Relaxed structures: Pm-3m ZrRu(100) on Pm-3m Ti3AlC(100)

8 cells of ZrRu(100) on 5 of Ti3AlC(100), with [01-1] along [012]; the film is strained by +1.1% and +1.1% in the plane and −0.3% along its normal. The learned potential PET-MAD placed the film on the substrate, for up to three pairs of terminations. DFT then relaxed up to 6 Å on each side of the interface, with the rest of the substrate held and the rest of the film rigid, and the same atoms of each slab alone.

The interface (15 Al, 15 C, 32 Ru, 45 Ti and 32 Zr atoms), relaxed in r2SCAN+rVV10:
139
Lattice="4.163 8.326 0 -8.326 4.163 0 0 0 38.4" pbc="T T F"
C -2.082 2.08 7.58
C -6.245 6.243 7.58
C -2.082 6.243 7.58
C 2.081 6.243 7.58
C -2.082 10.406 7.58
Ti -4.163 2.081 7.868
Ti 0 2.081 7.868
Ti -6.246 4.161 7.867
Ti -2.083 4.161 7.867
Ti 2.08 4.161 7.867
Ti -4.163 6.244 7.868
Ti -0.001 6.244 7.868
Ti -2.083 8.324 7.867
Ti 2.08 8.324 7.867
Ti -4.163 10.407 7.868
Al -0.002 0.001 9.767
Ti -2.083 2.081 9.797
Al -4.164 4.164 9.767
Al -0.001 4.164 9.767
Ti -6.246 6.244 9.797
Ti -2.083 6.244 9.797
Ti 2.08 6.244 9.797
Al -4.164 8.327 9.767
Al -0.001 8.327 9.767
Ti -2.083 10.407 9.797
C -2.085 2.08 11.852
Ti -0.004 2.078 11.863
Ti -6.243 4.162 11.864
Ti -2.08 4.162 11.864
C -6.248 6.243 11.852
Ti -4.167 6.241 11.863
C -2.085 6.243 11.852
Ti -0.004 6.241 11.863
C 2.078 6.243 11.852
Ti -6.243 8.325 11.864
Ti -2.08 8.325 11.864
Ti 2.083 8.325 11.864
Ti -4.167 10.404 11.863
C -2.085 10.406 11.852
Ti -0.004 10.404 11.863
Ti -2.042 2.047 13.936
Al -4.17 4.166 13.912
Al -0.006 4.155 13.912
Ti -6.278 6.202 13.936
Ti -2.082 6.242 13.948
Ti 2.113 6.283 13.936
Al -4.159 8.33 13.912
Al 0.005 8.32 13.912
Al 4.162 8.324 13.925
Ti -2.123 10.438 13.936
Ti -2.124 4.17 15.933
Ti 2.081 4.162 15.871
Ti -0.009 6.202 15.934
Ti -4.157 6.284 15.932
Ti -2.041 8.317 15.932
Ti -0.001 10.406 15.871
Ti 0.019 2.046 16.044
C -2.071 2.088 16.04
Ti -6.281 4.142 16.044
C -6.238 6.232 16.04
C 2.072 6.255 16.04
Ti 2.115 8.345 16.044
Ti -4.185 10.442 16.044
C -2.094 10.399 16.04
C -2.083 6.244 16.096
Al 0.109 4.043 17.782
Al -4.284 4.052 17.781
Al -4.273 8.446 17.781
Al 0.119 8.435 17.782
Al 0 0 18.128
Ti -2.088 2.35 18.174
Ti -5.976 6.25 18.174
Ti -2.084 6.245 18.235
Ti 1.813 6.239 18.174
Ti -2.077 10.139 18.174
Ru 0.46 2.19 19.522
Ru -6.137 3.704 19.522
Ru 1.973 8.787 19.522
Ru -4.623 10.3 19.522
Ru -3.07 4.324 19.812
Ru -0.161 5.259 19.811
Ru -4.004 7.234 19.813
Ru -1.095 8.168 19.813
Zr -4.163 2.083 20.889
Zr 2.081 4.165 20.889
Zr -0.001 0.002 21.181
Zr -1.158 3.113 21.218
Zr -5.216 5.323 21.219
Zr 1.051 7.17 21.218
Zr -3.006 9.38 21.219
Zr -2.082 6.246 21.395
Ru 1.014 2.107 22.799
Ru -6.222 3.15 22.8
Ru 2.058 9.343 22.799
Ru -5.179 10.386 22.8
Ru -3.156 4.157 22.872
Ru 0.007 5.173 22.872
Ru -4.171 7.32 22.872
Ru -1.008 8.336 22.872
Zr -0.001 0.002 24.424
Zr -4.164 2.084 24.365
Zr -1.048 3.114 24.431
Zr 2.081 4.165 24.365
Zr -5.215 5.213 24.432
Zr 1.05 7.281 24.432
Zr -3.116 9.379 24.432
Zr -2.082 6.247 24.5
Ru -2.082 1.044 26.04
Ru 1.04 2.084 26.04
Ru -6.245 3.125 26.04
Ru -3.123 4.166 26.04
Ru 0 5.206 26.04
Ru 3.122 6.247 26.04
Ru -4.163 7.288 26.04
Ru -1.041 8.329 26.04
Zr 0.003 0.006 27.64
Zr -4.16 2.088 27.64
Zr -1.038 3.129 27.64
Zr 2.084 4.169 27.64
Zr -5.201 5.21 27.64
Zr -2.079 6.251 27.64
Zr 1.044 7.292 27.64
Zr -3.119 9.373 27.64
Ru -2.084 1.042 29.338
Ru 1.038 2.082 29.338
Ru -6.247 3.123 29.338
Ru -3.125 4.164 29.338
Ru -0.003 5.205 29.338
Ru 3.12 6.245 29.338
Ru -4.166 7.286 29.338
Ru -1.043 8.327 29.338
Zr -0.002 0.005 30.843
Zr -4.165 2.086 30.843
Zr -1.043 3.127 30.843
Zr 2.079 4.168 30.843
Zr -5.206 5.208 30.843
Zr -2.084 6.249 30.843
Zr 1.038 7.29 30.843
Zr -3.125 9.371 30.843

The strained slab of Pm-3m ZrRu(100) alone (32 Ru and 32 Zr atoms), relaxed in r2SCAN+rVV10:
64
Lattice="4.163 8.326 0 -8.326 4.163 0 0 0 25.6" pbc="T T F"
Ru -2.083 1.049 7.378
Ru -6.24 3.127 7.382
Ru -3.127 4.167 7.382
Ru -0.004 5.207 7.375
Ru -7.282 6.245 7.378
Ru -4.161 7.286 7.38
Ru -1.043 8.334 7.379
Ru -5.199 10.412 7.375
Zr 0 0.005 8.58
Zr -4.162 2.086 8.586
Zr -1.039 3.127 8.58
Zr 2.082 4.169 8.577
Zr -5.203 5.21 8.586
Zr -2.08 6.25 8.582
Zr 1.042 7.29 8.576
Zr -3.122 9.372 8.583
Ru -2.081 1.045 10.367
Ru 1.041 2.087 10.367
Ru -6.245 3.127 10.368
Ru -3.121 4.168 10.368
Ru 0.001 5.209 10.366
Ru 3.122 6.25 10.366
Ru -4.163 7.291 10.367
Ru -1.04 8.33 10.367
Zr 0.001 0.006 11.849
Zr -1.039 3.128 11.849
Zr 2.082 4.169 11.848
Zr -2.08 6.25 11.849
Zr 1.042 7.291 11.848
Zr -3.121 9.372 11.849
Zr -4.162 2.087 11.85
Zr -5.203 5.21 11.85
Ru -2.081 1.046 13.511
Ru 1.041 2.087 13.511
Ru -6.244 3.128 13.511
Ru -3.122 4.169 13.511
Ru 0.001 5.209 13.511
Ru 3.123 6.25 13.511
Ru -4.162 7.291 13.511
Ru -1.04 8.332 13.511
Zr 0.004 0.009 15.11
Zr -4.159 2.091 15.11
Zr -1.037 3.132 15.11
Zr 2.085 4.172 15.11
Zr -5.2 5.213 15.11
Zr -2.078 6.254 15.11
Zr 1.045 7.295 15.11
Zr -3.118 9.376 15.11
Ru -2.083 1.044 16.809
Ru 1.039 2.085 16.809
Ru -6.246 3.126 16.809
Ru -3.124 4.167 16.809
Ru -0.002 5.207 16.809
Ru 3.12 6.248 16.809
Ru -4.165 7.289 16.809
Ru -1.042 8.33 16.809
Zr -0.001 0.008 18.314
Zr -4.164 2.089 18.314
Zr -1.042 3.13 18.314
Zr 2.08 4.171 18.314
Zr -5.205 5.211 18.314
Zr -2.083 6.252 18.314
Zr 1.039 7.293 18.314
Zr -3.124 9.374 18.314

The interface (15 Al, 15 C, 32 Ru, 45 Ti and 32 Zr atoms), relaxed in r2SCAN+rVV10:
139
Lattice="4.163 8.326 0 -8.326 4.163 0 0 0 38.4" pbc="T T F"
Ti -2.082 2.083 7.535
Ti -6.245 6.246 7.535
Ti -2.082 6.246 7.535
Ti 2.081 6.246 7.535
Ti -2.082 10.409 7.535
Al -8.323 4.165 7.618
Al -4.16 4.165 7.618
Al 0.003 4.165 7.618
Al -4.16 8.328 7.618
Al 0.003 8.328 7.618
C -2.081 2.081 9.549
C -6.244 6.244 9.549
C -2.081 6.244 9.549
C 2.082 6.244 9.549
C -2.081 10.407 9.549
Ti -4.163 2.081 9.558
Ti 0 2.081 9.558
Ti -6.241 4.162 9.56
Ti -2.078 4.162 9.56
Ti -4.163 6.244 9.558
Ti 0 6.244 9.558
Ti -6.241 8.325 9.56
Ti -2.078 8.325 9.56
Ti 2.085 8.325 9.56
Ti -4.163 10.407 9.558
Al 0.001 0.003 11.632
Ti -2.079 2.082 11.625
Al -4.162 4.166 11.632
Al 0.001 4.166 11.632
Ti -6.241 6.245 11.625
Ti -2.079 6.245 11.625
Ti 2.084 6.245 11.625
Al -4.162 8.329 11.632
Al 0.001 8.329 11.632
Ti -2.079 10.408 11.625
Ti -4.158 2.096 13.67
C -2.08 2.083 13.732
Ti -0.002 2.07 13.67
Ti -6.243 4.165 13.666
Ti -2.067 4.162 13.669
Ti 2.074 4.164 13.709
C -6.242 6.249 13.706
Ti -4.16 6.237 13.707
C -2.083 6.247 13.706
Ti 0.001 6.247 13.668
C 2.085 6.245 13.706
Ti -2.071 8.329 13.709
Ti 2.07 8.331 13.669
Ti -4.163 10.419 13.707
C -2.081 10.407 13.706
Al -4.162 8.328 15.75
Al -0.008 0.023 15.771
Ti -2.08 2.084 15.812
Al -4.153 4.145 15.771
Al -0.02 4.157 15.771
Ti -6.294 6.194 15.774
Ti -2.03 6.195 15.775
Ti 2.031 6.299 15.775
Al 0.022 8.337 15.771
Ti -2.029 10.463 15.774
C -6.208 6.232 17.809
C 2.066 6.21 17.812
Ti -4.127 6.271 17.78
C -2.066 6.285 17.812
Ti -6.214 8.292 17.774
Ti -2.109 8.365 17.775
Ti -4.199 10.387 17.78
C -2.117 10.425 17.809
C -2.081 2.084 17.901
Ti -6.244 4.166 18.016
Ti 0 6.247 18.015
Ti -0.004 2.277 18.096
Ti -2.271 4.161 18.091
Ti 2.272 8.334 18.093
Ti 0.005 10.219 18.096
Ru 0.176 0.529 19.704
Ru -4.34 3.638 19.706
Ru -0.542 4.346 19.713
Ru 0.536 8.149 19.71
Ru 2.165 5.501 19.784
Ru -5.507 6.341 19.783
Ru -2.169 6.994 19.784
Ru -2.819 10.318 19.782
Zr -2.081 2.085 20.522
Zr -4.164 8.33 21.115
Zr 0.997 3.097 21.243
Zr -3.096 5.17 21.242
Zr 3.094 7.326 21.241
Zr -0.998 9.399 21.244
Zr -6.245 4.166 21.392
Zr -0.001 6.248 21.396
Ru -0.018 1.037 22.878
Ru -4.148 3.133 22.879
Ru -1.037 4.151 22.88
Ru 2.099 5.199 22.91
Ru -5.198 6.268 22.909
Ru -2.102 7.297 22.91
Ru 1.034 8.345 22.879
Ru -3.131 10.391 22.909
Zr -2.083 2.085 24.354
Zr 1.033 3.125 24.475
Zr -6.247 4.166 24.525
Zr -3.123 5.202 24.475
Zr -0.002 6.248 24.527
Zr 3.119 7.294 24.474
Zr -4.165 8.33 24.451
Zr -1.036 9.371 24.475
Ru -0.002 1.045 26.093
Ru -4.165 3.126 26.093
Ru -1.042 4.167 26.093
Ru 2.08 5.208 26.093
Ru -5.205 6.248 26.093
Ru -2.083 7.289 26.093
Ru 1.039 8.33 26.093
Ru -3.124 10.412 26.093
Zr -2.08 2.089 27.692
Zr 1.042 3.13 27.692
Zr -6.243 4.171 27.692
Zr -3.12 5.211 27.692
Zr 0.002 6.252 27.692
Zr 3.124 7.293 27.692
Zr -4.161 8.334 27.692
Zr -1.039 9.374 27.692
Ru -0.004 1.043 29.391
Ru -4.167 3.124 29.391
Ru -1.045 4.165 29.391
Ru 2.078 5.206 29.391
Ru -5.208 6.247 29.391
Ru -2.085 7.287 29.391
Ru 1.037 8.328 29.391
Ru -3.126 10.41 29.391
Zr -2.085 2.087 30.896
Zr 1.037 3.128 30.896
Zr -6.248 4.169 30.896
Zr -3.126 5.21 30.896
Zr -0.004 6.25 30.896
Zr 3.119 7.291 30.896
Zr -4.167 8.332 30.896
Zr -1.044 9.373 30.896

The interface (15 Al, 15 C, 32 Ru, 45 Ti and 32 Zr atoms), relaxed in r2SCAN+rVV10:
139
Lattice="4.163 8.326 0 -8.326 4.163 0 0 0 38.4" pbc="T T F"
Ti -2.082 2.083 7.319
Ti -6.245 6.246 7.319
Ti -2.082 6.246 7.319
Ti 2.081 6.246 7.319
Ti -2.082 10.409 7.319
Al -8.323 4.165 7.402
Al -4.16 4.165 7.402
Al 0.003 4.165 7.402
Al -4.16 8.328 7.402
Al 0.003 8.328 7.402
Ti -4.163 2.081 9.342
C -2.081 2.081 9.333
Ti 0 2.081 9.342
Ti -6.241 4.162 9.344
Ti -2.078 4.162 9.344
C -6.244 6.244 9.333
Ti -4.163 6.244 9.342
C -2.081 6.244 9.333
Ti 0 6.244 9.342
C 2.082 6.244 9.333
Ti -6.241 8.325 9.344
Ti -2.078 8.325 9.344
Ti 2.085 8.325 9.344
Ti -4.163 10.407 9.342
C -2.081 10.407 9.333
Al 0.001 0.003 11.416
Ti -2.079 2.082 11.408
Al -4.162 4.166 11.416
Al 0.001 4.166 11.416
Ti -6.241 6.245 11.408
Ti -2.079 6.245 11.408
Ti 2.084 6.245 11.408
Al -4.162 8.329 11.416
Al 0.001 8.329 11.416
Ti -2.079 10.408 11.408
Ti -4.161 2.083 13.458
C -2.076 2.085 13.489
Ti 0.001 2.102 13.505
Ti -6.224 4.165 13.505
Ti -2.101 4.17 13.497
C -6.24 6.242 13.49
C -2.08 6.246 13.525
Ti -0.004 6.224 13.497
Ti -4.156 6.268 13.497
C 2.081 6.25 13.489
Ti -6.242 8.328 13.458
Ti -2.058 8.322 13.497
Ti 2.065 8.327 13.505
Ti -4.161 10.39 13.505
C -2.084 10.407 13.489
Al 0.002 0.002 15.469
Ti -2.153 2.115 15.566
Al -4.141 4.153 15.557
Al 0.013 4.185 15.557
Ti 2.051 6.173 15.566
Ti -6.21 6.319 15.566
Al -4.173 8.307 15.557
Al -0.018 8.339 15.557
Ti -2.007 10.377 15.566
Ti -2.08 6.246 15.653
Ti -0.031 2.06 17.363
Ti -6.266 4.197 17.362
Ti 2.106 8.295 17.363
Ti -4.128 10.432 17.362
Ti -1.991 4.162 17.499
Ti -4.164 6.157 17.499
Ti 0.005 6.335 17.499
Ti -2.168 8.331 17.499
C -2.081 2.042 17.736
Ti -4.161 2.083 17.712
C -6.284 6.247 17.736
C 2.124 6.245 17.736
Ti -6.243 8.328 17.713
C -2.078 10.45 17.736
C -2.08 6.246 18.278
Zr -1.911 1.439 19.946
Zr -6.886 6.077 19.946
Zr 2.727 6.416 19.945
Zr -2.248 11.052 19.946
Zr -3.413 4.434 19.992
Zr -0.267 4.912 19.992
Zr -3.892 7.58 19.992
Zr -0.745 8.058 19.992
Ru -4.16 2.082 21.572
Ru -8.323 4.164 21.649
Ru -6.242 8.327 21.571
Ru -1.058 3.143 21.728
Ru -5.182 5.224 21.728
Ru -2.079 6.245 21.704
Ru 1.023 7.265 21.728
Ru -3.099 9.348 21.728
Zr -2.068 1.054 23.245
Zr -7.269 6.234 23.245
Zr 3.112 6.255 23.245
Zr -2.089 11.435 23.245
Zr -3.143 4.162 23.27
Zr 0.005 5.18 23.27
Zr -4.162 7.309 23.27
Zr -1.014 8.328 23.27
Ru -4.16 2.082 24.842
Ru -6.242 8.326 24.842
Ru -1.033 3.119 24.869
Ru -8.323 4.163 24.854
Ru -5.204 5.199 24.868
Ru -2.079 6.245 24.863
Ru 1.047 7.29 24.868
Ru -3.124 9.37 24.868
Zr -2.078 1.042 26.525
Zr -6.241 3.123 26.525
Zr -3.119 4.164 26.525
Zr 0.003 5.205 26.525
Zr -7.282 6.245 26.525
Zr -4.16 7.286 26.525
Zr -1.038 8.327 26.525
Zr -5.2 10.408 26.525
Ru -1.04 3.12 28.057
Ru -5.203 5.201 28.057
Ru -2.08 6.242 28.057
Ru 1.042 7.283 28.057
Ru -6.243 8.323 28.057
Ru -3.121 9.364 28.057
Ru 0.001 10.405 28.057
Ru -4.162 12.486 28.057
Zr -3.12 4.158 29.83
Zr 0.002 5.199 29.83
Zr -7.283 6.24 29.83
Zr -4.161 7.28 29.83
Zr -1.039 8.321 29.83
Zr 2.083 9.362 29.83
Zr -5.202 10.403 29.83
Zr -2.08 11.443 29.83
Ru -1.04 3.116 31.093
Ru -5.203 5.198 31.093
Ru -2.081 6.238 31.093
Ru 1.041 7.279 31.093
Ru -6.244 8.32 31.093
Ru -3.122 9.361 31.093
Ru 0 10.401 31.093
Ru -4.163 12.483 31.093

The strained slab of Pm-3m ZrRu(100) alone (32 Ru and 32 Zr atoms), relaxed in r2SCAN+rVV10:
64
Lattice="4.163 8.326 0 -8.326 4.163 0 0 0 25.6" pbc="T T F"
Zr -6.242 3.128 7.344
Zr -3.111 4.152 7.342
Zr 0.011 5.209 7.346
Zr -7.282 6.247 7.344
Zr -4.154 7.28 7.343
Zr -1.032 8.335 7.346
Zr 2.095 9.358 7.338
Zr -5.192 10.404 7.338
Ru -4.154 2.076 8.832
Ru -1.034 3.128 8.834
Ru -8.319 4.168 8.832
Ru -5.194 5.199 8.834
Ru -2.076 6.249 8.832
Ru 1.048 7.279 8.834
Ru -6.236 8.32 8.832
Ru -3.115 9.37 8.834
Zr -2.075 1.039 10.506
Zr -6.238 3.121 10.509
Zr -3.116 4.162 10.508
Zr 0.006 5.203 10.51
Zr -7.279 6.243 10.509
Zr -4.157 7.284 10.508
Zr -1.035 8.325 10.51
Zr -5.198 10.406 10.507
Ru -4.157 2.081 12.097
Ru -1.035 3.121 12.098
Ru -8.32 4.162 12.097
Ru -5.198 5.203 12.098
Ru -2.076 6.243 12.097
Ru 1.047 7.284 12.098
Ru -6.239 8.325 12.097
Ru -3.116 9.366 12.098
Zr -2.076 1.041 13.754
Zr -6.239 3.122 13.754
Zr -3.116 4.163 13.754
Zr 0.006 5.204 13.754
Zr -7.279 6.245 13.754
Zr -4.157 7.285 13.754
Zr -1.035 8.326 13.754
Zr -5.198 10.408 13.754
Ru -1.037 3.119 15.287
Ru -5.2 5.2 15.287
Ru -2.078 6.241 15.287
Ru 1.045 7.282 15.287
Ru -6.241 8.323 15.287
Ru -3.118 9.364 15.287
Ru 0.004 10.404 15.287
Ru -4.159 12.486 15.287
Zr -3.118 4.157 17.059
Zr 0.005 5.198 17.059
Zr -7.281 6.239 17.059
Zr -4.158 7.28 17.059
Zr -1.036 8.32 17.059
Zr 2.086 9.361 17.059
Zr -5.199 10.402 17.059
Zr -2.077 11.443 17.059
Ru -1.038 3.115 18.322
Ru -5.201 5.197 18.322
Ru -2.078 6.238 18.322
Ru 1.044 7.278 18.322
Ru -6.241 8.319 18.322
Ru -3.119 9.36 18.322
Ru 0.003 10.401 18.322
Ru -4.16 12.482 18.322
